Relaxed surfaces of AlW3V4 (Im-3m)

Miller indices refer to the conventional cell with roughly a = 6.1 Å. A slab's termination, or an adsorbate's site, needn't be the most stable one. Unless it was free, the lattice is the bulk crystal's, which may come from another functional.

A (110) slab (2 Al, 8 V and 6 W atoms), relaxed in r2SCAN with the first 8 atoms held:
16
Lattice="5.3028 0 0 -1.7676 4.9995 0 0 0 21.2346" pbc="T T F"
Al 0 0 5.985
W 1.768 2.5 6.146
V 2.651 0 6.285
V -0.884 2.5 6.285
V 0.884 1.25 8.285
W 3.535 1.25 8.285
W 0 3.75 8.285
V 2.651 3.75 8.285
W 0 0 10.456
V 2.651 0 10.486
V -0.884 2.5 10.486
Al 1.768 2.5 10.475
W 3.479 1.29 12.531
W 0.057 3.71 12.531
V 0.82 1.16 12.568
V 2.715 3.839 12.568

A (110) slab (2 Al, 8 V and 6 W atoms), relaxed in r2SCAN with the first 8 atoms held:
16
Lattice="5.3028 0 0 -1.7676 4.9995 0 0 0 21.2346" pbc="T T F"
V 0.823 1.164 6.183
W 3.48 1.289 6.227
W 0.055 3.71 6.227
V 2.712 3.836 6.183
W 0 0 8.285
V 2.651 0 8.285
V -0.884 2.5 8.285
Al 1.768 2.5 8.285
W 3.545 1.243 10.458
V 0.905 1.28 10.501
V 2.63 3.72 10.501
W -0.01 3.757 10.458
V 2.651 0 12.462
V -0.884 2.5 12.462
W 1.768 2.5 12.618
Al 0 0 12.771

A (110) slab with H2O added as an adsorbate (4 Al, 2 H, 1 O, 16 V and 12 W atoms), relaxed in r2SCAN with the first 16 atoms held:
35
Lattice="3.5352 4.9995 0 -7.0704 4.9995 0 0 0 21.2346" pbc="T T F"
V 0.823 1.164 6.183
W -1.823 1.289 6.227
W -5.247 3.71 6.227
W 0.055 3.71 6.227
V -2.591 3.836 6.183
V 2.712 3.836 6.183
V -0.945 6.163 6.183
W -3.591 6.289 6.227
W 0 0 8.285
Al -3.535 2.5 8.285
V -0.884 2.5 8.285
Al 1.768 2.5 8.285
V -4.419 5 8.285
W -1.768 5 8.285
V 0.884 5 8.285
V -2.651 7.499 8.285
W -1.759 1.244 10.461
V 0.895 1.271 10.495
V -2.666 3.726 10.5
W 0.005 3.746 10.466
V 2.635 3.732 10.495
W -5.31 3.755 10.458
W -3.541 6.253 10.462
V -0.866 6.271 10.5
V -0.892 2.498 12.461
V -4.412 4.983 12.452
V 0.883 5.008 12.462
V -2.632 7.499 12.452
W -3.537 2.5 12.629
W 1.765 2.502 12.711
Al -7.065 4.996 12.762
Al -1.769 5.001 12.795
O -5.207 7.421 14.975
H -5.261 6.494 15.248
H -4.342 7.754 15.254

A (110) slab with H2O added as an adsorbate (4 Al, 2 H, 1 O, 16 V and 12 W atoms), relaxed in r2SCAN with the first 16 atoms held:
35
Lattice="3.5352 4.9995 0 -7.0704 4.9995 0 0 0 21.2346" pbc="T T F"
V 0.823 1.164 6.183
W -1.823 1.289 6.227
W -5.247 3.71 6.227
W 0.055 3.71 6.227
V -2.591 3.836 6.183
V 2.712 3.836 6.183
V -0.945 6.163 6.183
W -3.591 6.289 6.227
W 0 0 8.285
Al -3.535 2.5 8.285
V -0.884 2.5 8.285
Al 1.768 2.5 8.285
V -4.419 5 8.285
W -1.768 5 8.285
V 0.884 5 8.285
V -2.651 7.499 8.285
W -1.751 1.244 10.478
V 0.9 1.274 10.499
V -2.675 3.716 10.516
V 2.633 3.726 10.494
W -5.308 3.757 10.458
W -0.008 3.752 10.461
W -3.522 6.243 10.459
V -0.866 6.289 10.495
V 0.891 4.914 12.437
V -0.843 2.503 12.528
V -4.416 5.001 12.468
V -2.634 7.519 12.464
W -3.557 2.526 12.643
W 1.75 2.491 12.623
Al -1.75 5.05 12.726
Al -3.534 9.996 12.77
O -2.09 2.336 14.506
H -1.819 1.51 14.939
H -2.02 3.087 15.114

A (110) slab with H2O added as an adsorbate (4 Al, 2 H, 1 O, 16 V and 12 W atoms), relaxed in r2SCAN with the first 16 atoms held:
35
Lattice="3.5352 4.9995 0 -7.0704 4.9995 0 0 0 21.2346" pbc="T T F"
Al 0 0 5.985
Al -1.768 5 5.985
W -3.535 2.5 6.146
W 1.768 2.5 6.146
V -0.884 2.5 6.285
V -4.419 5 6.285
V 0.884 5 6.285
V -2.651 7.499 6.285
W -1.768 1.25 8.285
V 0.884 1.25 8.285
W -5.303 3.75 8.285
V -2.651 3.75 8.285
W 0 3.75 8.285
V 2.651 3.75 8.285
W -3.535 6.249 8.285
V -0.884 6.249 8.285
W -0.004 0.009 10.459
V -0.884 2.501 10.485
Al 1.762 2.491 10.493
V -4.414 5.002 10.496
W -1.768 4.996 10.453
V 0.884 5.004 10.477
V -2.65 7.484 10.49
Al -0.002 7.499 10.467
W 0.053 3.731 12.512
V 2.703 3.89 12.546
W -1.695 8.652 12.484
V 0.807 1.184 12.648
W -1.792 1.284 12.563
V -2.605 3.818 12.574
W -3.532 6.229 12.599
V -0.951 6.167 12.58
O -4.997 6.387 14.476
H -5.147 7.213 14.966
H -4.936 5.626 15.075

A (110) slab with NH3 added as an adsorbate (4 Al, 3 H, 1 N, 16 V and 12 W atoms), relaxed in r2SCAN with the first 16 atoms held:
36
Lattice="3.5352 4.9995 0 -7.0704 4.9995 0 0 0 21.2346" pbc="T T F"
V 0.823 1.164 6.183
W -1.823 1.289 6.227
W -5.247 3.71 6.227
W 0.055 3.71 6.227
V -2.591 3.836 6.183
V 2.712 3.836 6.183
V -0.945 6.163 6.183
W -3.591 6.289 6.227
W 0 0 8.285
Al -3.535 2.5 8.285
V -0.884 2.5 8.285
Al 1.768 2.5 8.285
V -4.419 5 8.285
W -1.768 5 8.285
V 0.884 5 8.285
V -2.651 7.499 8.285
W -1.761 1.245 10.46
V 0.893 1.263 10.49
V -2.668 3.727 10.502
W 0.008 3.744 10.466
V 2.642 3.736 10.49
W -5.309 3.754 10.459
W -3.543 6.255 10.465
V -0.867 6.273 10.502
V -0.894 2.499 12.461
V -4.419 4.99 12.461
V 0.88 5.01 12.461
V -2.642 7.502 12.46
W -3.535 2.501 12.632
W -5.301 7.5 12.73
Al -0.001 0.001 12.757
Al -1.769 5.001 12.801
N 1.747 2.514 15.003
H -4.524 6.977 15.327
H 0.904 2.086 15.37
H 1.825 3.458 15.366

A (110) slab with NH3 added as an adsorbate (4 Al, 3 H, 1 N, 16 V and 12 W atoms), relaxed in r2SCAN with the first 16 atoms held:
36
Lattice="3.5352 4.9995 0 -7.0704 4.9995 0 0 0 21.2346" pbc="T T F"
Al 0 0 5.985
Al -1.768 5 5.985
W -3.535 2.5 6.146
W 1.768 2.5 6.146
V -0.884 2.5 6.285
V -4.419 5 6.285
V 0.884 5 6.285
V -2.651 7.499 6.285
W -1.768 1.25 8.285
V 0.884 1.25 8.285
W -5.303 3.75 8.285
V -2.651 3.75 8.285
W 0 3.75 8.285
V 2.651 3.75 8.285
W -3.535 6.249 8.285
V -0.884 6.249 8.285
Al -3.541 2.504 10.463
V -0.892 2.497 10.481
Al 1.759 2.506 10.477
W -7.067 4.997 10.454
V -4.418 5.002 10.485
W -1.757 4.992 10.469
V 0.884 5.008 10.481
V -2.653 7.497 10.485
W -1.833 1.296 12.495
W -3.6 6.295 12.523
W -5.272 3.728 12.571
V -2.611 3.835 12.56
V -6.252 6.149 12.558
V -0.951 6.182 12.56
V -4.346 8.844 12.558
W 0.023 3.734 12.716
N 0.174 3.627 14.99
H 0.968 3.065 15.284
H -0.67 3.212 15.372
H 0.283 4.561 15.372
